Relaxed crystal structures

CeHf3O8 (P-1), relaxed in r2SCAN+rVV10:
{"group": "P-1", "cell": {"a": 5.21, "b": 5.376, "c": 10.348, "alpha": 89.07, "beta": 88.85, "gamma": 83.55}, "sites": [["Ce", "2i", 0.243, 0.2229, 0.2588], ["Hf", "2i", 0.2211, 0.7149, 0.4836], ["Hf", "2i", 0.2337, 0.225, 0.7683], ["Hf", "2i", 0.2373, 0.7151, 0.9899], ["O", "2i", -0.0032, 0.4856, 0.1207], ["O", "2i", 0.0416, 0.9624, 0.1222], ["O", "2i", 0.0476, 0.4646, 0.624], ["O", "2i", 0.0645, 0.9792, 0.6217], ["O", "2i", 0.4377, 0.9287, 0.873], ["O", "2i", 0.4446, 0.8639, 0.3484], ["O", "2i", 0.4505, 0.3737, 0.4074], ["O", "2i", 0.4872, 0.4244, 0.8804]]}

CaCe(PO4)2 (I-4m2), relaxed in r2SCAN+rVV10:
{"group": "I-4m2", "cell": {"a": 6.947, "c": 6.088}, "sites": [["Ca", "2a", 0, 0, 0], ["Ce", "2c", 0, 0.5, 0.25], ["P", "2b", 0, 0, 0.5], ["P", "2d", 0, 0.5, 0.75], ["O", "8i", 0.1763, 0, 0.6538], ["O", "8i", 0.3274, 0, 0.0913]]}

BaCe(PO4)2 (C2/m), relaxed in r2SCAN+rVV10:
{"group": "C2/m", "cell": {"a": 8.142, "b": 5.409, "c": 8.248, "beta": 93.96}, "sites": [["Ba", "2a", 0, 0, 0], ["Ce", "2c", 0, 0, 0.5], ["P", "4i", 0.3871, 0, 0.7295], ["O", "4i", 0.2655, 0, 0.5765], ["O", "4i", 0.3123, 0, 0.892], ["O", "8j", 0.005, 0.2657, 0.286]]}

CeTh3O8 (R-3m), relaxed in r2SCAN+rVV10:
{"group": "R-3m", "cell": {"a": 3.927, "c": 38.378}, "sites": [["Ce", "3a", 0, 0, 0], ["Th", "3b", 0, 0, 0.5], ["Th", "6c", 0, 0, 0.2513], ["O", "6c", 0, 0, 0.0609], ["O", "6c", 0, 0, 0.1879], ["O", "6c", 0, 0, 0.3137], ["O", "6c", 0, 0, 0.4366]]}

BaCe(PO4)2 (C2/m), relaxed in r2SCAN:
{"group": "C2/m", "cell": {"a": 8.396, "b": 5.443, "c": 8.257, "beta": 93.41}, "sites": [["Ba", "2a", 0, 0, 0], ["Ce", "2c", 0, 0, 0.5], ["P", "4i", 0.3768, 0, 0.7301], ["O", "4i", 0.2539, 0, 0.5826], ["O", "4i", 0.3074, 0, 0.8946], ["O", "8j", 0.0186, 0.2675, 0.289]]}

SrCe(PO4)2 (C2/m), relaxed in r2SCAN+rVV10:
{"group": "C2/m", "cell": {"a": 7.946, "b": 5.369, "c": 7.927, "beta": 92.27}, "sites": [["Sr", "2a", 0, 0, 0], ["Ce", "2c", 0, 0, 0.5], ["P", "4i", 0.3861, 0, 0.7401], ["O", "4i", 0.2724, 0, 0.5759], ["O", "4i", 0.3005, 0, 0.9058], ["O", "8j", 0.0035, 0.2626, 0.2731]]}

Li2CaCeF8 (I-4), relaxed in r2SCAN+rVV10:
{"group": "I-4", "cell": {"a": 5.166, "c": 10.883}, "sites": [["Li", "2a", 0, 0, 0], ["Li", "2c", 0, 0.5, 0.25], ["Ca", "2b", 0, 0, 0.5], ["Ce", "2d", 0, 0.5, 0.75], ["F", "8g", 0.1591, 0.273, 0.9139], ["F", "8g", 0.1679, 0.7756, 0.3292]]}

CeZr2GeO8 (I-42m), relaxed in r2SCAN+rVV10:
{"group": "I-42m", "cell": {"a": 5.088, "c": 10.828}, "sites": [["Ce", "2a", 0, 0, 0], ["Zr", "4d", 0, 0.5, 0.25], ["Ge", "2b", 0, 0, 0.5], ["O", "8i", 0.2044, 0.2044, 0.1657], ["O", "8i", 0.2057, 0.2057, 0.4092]]}

CaCe(AsO4)2 (I-4m2), relaxed in r2SCAN+rVV10:
{"group": "I-4m2", "cell": {"a": 7.115, "c": 6.346}, "sites": [["Ca", "2a", 0, 0, 0], ["Ce", "2c", 0, 0.5, 0.25], ["As", "2b", 0, 0, 0.5], ["As", "2d", 0, 0.5, 0.75], ["O", "8i", 0.1845, 0, 0.6669], ["O", "8i", 0.3207, 0, 0.0758]]}

CaCeV2O8 (I-4m2), relaxed in r2SCAN+rVV10:
{"group": "I-4m2", "cell": {"a": 7.172, "c": 6.332}, "sites": [["Ca", "2a", 0, 0, 0], ["Ce", "2c", 0, 0.5, 0.25], ["V", "2b", 0, 0, 0.5], ["V", "2d", 0, 0.5, 0.75], ["O", "8i", 0.187, 0, 0.6664], ["O", "8i", 0.3204, 0, 0.0733]]}

CeCd(PO4)2 (I-4m2), relaxed in r2SCAN+rVV10:
{"group": "I-4m2", "cell": {"a": 6.909, "c": 6.094}, "sites": [["Ce", "2a", 0, 0, 0], ["Cd", "2c", 0, 0.5, 0.25], ["P", "2b", 0, 0, 0.5], ["P", "2d", 0, 0.5, 0.75], ["O", "8i", 0.1733, 0, 0.6593], ["O", "8i", 0.3232, 0, 0.0958]]}

CeMg(PO4)2 (I-4m2), relaxed in r2SCAN+rVV10:
{"group": "I-4m2", "cell": {"a": 6.773, "c": 5.996}, "sites": [["Ce", "2a", 0, 0, 0], ["Mg", "2c", 0, 0.5, 0.25], ["P", "2b", 0, 0, 0.5], ["P", "2d", 0, 0.5, 0.75], ["O", "8i", 0.1801, 0, 0.6583], ["O", "8i", 0.3248, 0, 0.0879]]}
